Relaxed structures from a DFT study of NH3 adsorbed on 4H-SiC(0001), with one OH on each top Si atom

They can include metastable forms and reference structures, such as a clean host or a free molecule. Learned potentials proposed many of the starting structures, and made any amorphous part.

A slab (C48H27NO12Si48), relaxed in r2SCAN+rVV10 with the first 36 atoms held:
136
Lattice="10.6518 0 0 -5.3259 9.2248 0 0 0 28" pbc="T T F"
H 0 0 5
H 5.326 0 5
H 2.663 1.538 5
H 7.989 1.538 5
H 0 3.075 5
H 5.326 3.075 5
H -2.663 4.613 5
H 2.663 4.613 5
H 0 6.15 5
H 5.326 6.15 5
H -2.663 7.688 5
H 2.663 7.688 5
C 0 0 6.098
C 5.326 0 6.098
C 2.663 1.537 6.098
C 7.989 1.537 6.098
C 0 3.075 6.098
C 5.326 3.075 6.098
C -2.663 4.612 6.098
C 2.663 4.612 6.098
C 0 6.15 6.098
C 5.326 6.15 6.098
C -2.663 7.687 6.098
C 2.663 7.687 6.098
Si 3.551 0 6.729
Si 8.877 0 6.729
Si 0.888 1.537 6.729
Si 6.213 1.537 6.729
Si -1.775 3.075 6.729
Si 3.551 3.075 6.729
Si 0.888 4.612 6.729
Si 6.213 4.612 6.729
Si -1.775 6.15 6.729
Si 3.551 6.15 6.729
Si -4.438 7.687 6.729
Si 0.888 7.687 6.729
C 3.55 -0.001 8.618
C 8.877 0.003 8.617
C 0.888 1.536 8.615
C 6.213 1.536 8.617
C -1.776 3.077 8.618
C 3.552 3.075 8.617
C 0.888 4.611 8.616
C 6.214 4.611 8.618
C -1.776 6.15 8.617
C 3.552 6.151 8.617
C -4.438 7.686 8.618
C 0.888 7.686 8.615
Si 0 0 9.245
Si 2.663 1.538 9.245
Si 7.988 1.541 9.248
Si 0 3.072 9.244
Si 5.327 3.073 9.248
Si -2.664 4.614 9.25
Si 2.664 4.614 9.244
Si 0 6.149 9.243
Si 5.328 6.148 9.249
Si -2.664 7.686 9.249
Si 2.663 7.69 9.243
Si 0 9.222 9.245
C 2.664 1.54 11.127
C 7.988 1.544 11.133
C 0.001 3.069 11.125
C 5.328 3.071 11.133
C -2.664 4.617 11.135
C 2.664 4.616 11.126
C 0.001 6.147 11.123
C 5.328 6.145 11.134
C -2.665 7.688 11.136
C 2.663 7.693 11.124
C -5.325 9.222 11.128
C 0 9.219 11.127
Si 1.775 0.005 11.764
Si 7.101 0.006 11.761
Si 4.439 1.53 11.761
Si 9.763 1.532 11.764
Si 1.776 3.08 11.757
Si 7.102 3.084 11.776
Si -0.885 4.607 11.759
Si 4.438 4.606 11.765
Si -3.55 6.152 11.783
Si 1.776 6.157 11.756
Si -0.888 7.679 11.763
Si 4.438 7.683 11.759
C 1.783 3.089 13.647
C -0.874 4.597 13.637
C 1.784 6.167 13.645
C 4.442 7.677 13.645
C 1.781 0.015 13.656
C 7.105 0.015 13.651
C 4.444 1.518 13.652
C 9.768 1.523 13.659
C 7.106 3.094 13.677
C 4.442 4.595 13.656
C -3.546 6.158 13.69
C -0.883 7.668 13.655
Si 2.674 1.555 14.255
Si 7.999 1.552 14.268
Si 0.015 3.061 14.255
Si 5.332 3.055 14.264
Si -2.63 4.626 14.306
Si 2.671 4.631 14.255
Si 0.016 6.127 14.255
Si 5.326 6.136 14.272
Si -2.651 7.704 14.275
Si 2.675 7.706 14.255
Si -5.315 9.206 14.261
Si 0.011 9.201 14.259
O 2.775 1.642 15.909
O 8.086 1.596 15.921
O 5.367 2.943 15.923
O 0.152 2.976 15.903
O -2.359 4.654 15.91
O 2.747 4.715 15.91
O 0.109 6.04 15.904
O 5.301 6.097 15.919
O -2.546 7.81 15.923
O 2.765 7.776 15.907
O -5.212 9.123 15.912
O 0.107 9.123 15.911
H 4.445 5.77 16.246
H 7.258 1.897 16.326
H 1.978 2.034 16.303
H 4.559 2.51 16.253
H -0.672 2.701 16.332
H 1.932 5.085 16.289
H -0.687 5.607 16.265
H -3.342 8.206 16.313
H 1.962 8.151 16.303
H -0.685 8.723 16.306
H 4.643 8.74 16.312
H 7.635 4.696 16.687
H 5.909 4.154 17.613
N 6.672 4.709 17.989
H 6.337 5.659 18.084
H 6.932 4.353 18.899

A slab (C48H27NO12Si48), relaxed in r2SCAN+rVV10 with the first 36 atoms held:
136
Lattice="10.6518 0 0 -5.3259 9.2248 0 0 0 28" pbc="T T F"
H 0 0 5
H 5.326 0 5
H 2.663 1.538 5
H 7.989 1.538 5
H 0 3.075 5
H 5.326 3.075 5
H -2.663 4.613 5
H 2.663 4.613 5
H 0 6.15 5
H 5.326 6.15 5
H -2.663 7.688 5
H 2.663 7.688 5
C 0 0 6.098
C 5.326 0 6.098
C 2.663 1.537 6.098
C 7.989 1.537 6.098
C 0 3.075 6.098
C 5.326 3.075 6.098
C -2.663 4.612 6.098
C 2.663 4.612 6.098
C 0 6.15 6.098
C 5.326 6.15 6.098
C -2.663 7.687 6.098
C 2.663 7.687 6.098
Si 3.551 0 6.729
Si 8.877 0 6.729
Si 0.888 1.537 6.729
Si 6.213 1.537 6.729
Si -1.775 3.075 6.729
Si 3.551 3.075 6.729
Si 0.888 4.612 6.729
Si 6.213 4.612 6.729
Si -1.775 6.15 6.729
Si 3.551 6.15 6.729
Si -4.438 7.687 6.729
Si 0.888 7.687 6.729
C 3.552 0 8.617
C 8.876 0.002 8.618
C 0.888 1.536 8.616
C 6.214 1.536 8.618
C -1.776 3.075 8.617
C 3.552 3.076 8.617
C 0.888 4.611 8.615
C 6.213 4.611 8.618
C -1.776 6.149 8.618
C 3.551 6.153 8.617
C -4.438 7.686 8.615
C 0.888 7.686 8.617
Si 2.664 1.539 9.244
Si 7.988 1.539 9.25
Si 0 3.074 9.243
Si 5.328 3.073 9.249
Si 2.663 4.615 9.243
Si 7.988 4.611 9.249
Si 0 6.147 9.245
Si 5.326 6.149 9.245
Si -2.663 7.688 9.245
Si 2.662 7.691 9.248
Si -5.325 9.222 9.244
Si 0.001 9.223 9.248
C 2.664 1.541 11.126
C 7.988 1.542 11.135
C 0.001 3.072 11.123
C 5.328 3.07 11.134
C 2.663 4.618 11.124
C 7.987 4.613 11.136
C 0 6.144 11.127
C 5.327 6.147 11.128
C -2.662 7.69 11.127
C 2.662 7.694 11.133
C 0.002 9.22 11.133
C 5.327 9.219 11.125
Si 1.776 0.005 11.757
Si 7.102 0.009 11.776
Si -0.885 1.532 11.758
Si 4.438 1.531 11.765
Si 1.776 3.082 11.756
Si 7.102 3.077 11.783
Si -0.888 4.604 11.763
Si 4.438 4.608 11.759
Si -3.551 6.155 11.764
Si 1.775 6.156 11.761
Si -0.887 7.68 11.761
Si 4.438 7.682 11.764
C 1.783 0.014 13.647
C -0.874 1.522 13.636
C 1.784 3.092 13.645
C 4.442 4.602 13.645
C 7.106 0.019 13.677
C 4.442 1.52 13.656
C 7.106 3.083 13.69
C -0.883 4.593 13.655
C -3.545 6.164 13.656
C 1.779 6.165 13.651
C -0.882 7.667 13.652
C 4.442 7.673 13.659
Si 2.671 1.556 14.256
Si 8.023 1.55 14.306
Si 0.016 3.051 14.255
Si 5.326 3.061 14.272
Si -2.651 4.629 14.275
Si 2.675 4.631 14.255
Si 0.011 6.126 14.259
Si 5.337 6.131 14.261
Si -2.651 7.705 14.255
Si 2.673 7.702 14.268
Si -5.31 9.21 14.255
Si 0.006 9.204 14.264
O 2.747 1.64 15.91
O 8.293 1.579 15.91
O 0.11 2.965 15.904
O 5.302 3.022 15.919
O -2.546 4.735 15.923
O 2.765 4.701 15.907
O 0.108 6.048 15.911
O 5.44 6.048 15.912
O 2.76 7.746 15.921
O -2.551 7.792 15.909
O -5.174 9.126 15.903
O 0.041 9.092 15.923
H 4.446 2.695 16.246
H 1.932 2.009 16.289
H -0.687 2.531 16.265
H 1.963 5.075 16.303
H 7.31 5.13 16.314
H -0.684 5.647 16.306
H 4.643 5.665 16.312
H 1.933 8.047 16.326
H -3.348 8.183 16.303
H -0.767 8.66 16.252
H 4.654 8.851 16.332
H 7.636 1.62 16.687
H 5.911 1.078 17.612
N 6.674 1.632 17.988
H 6.338 2.582 18.084
H 6.934 1.275 18.898
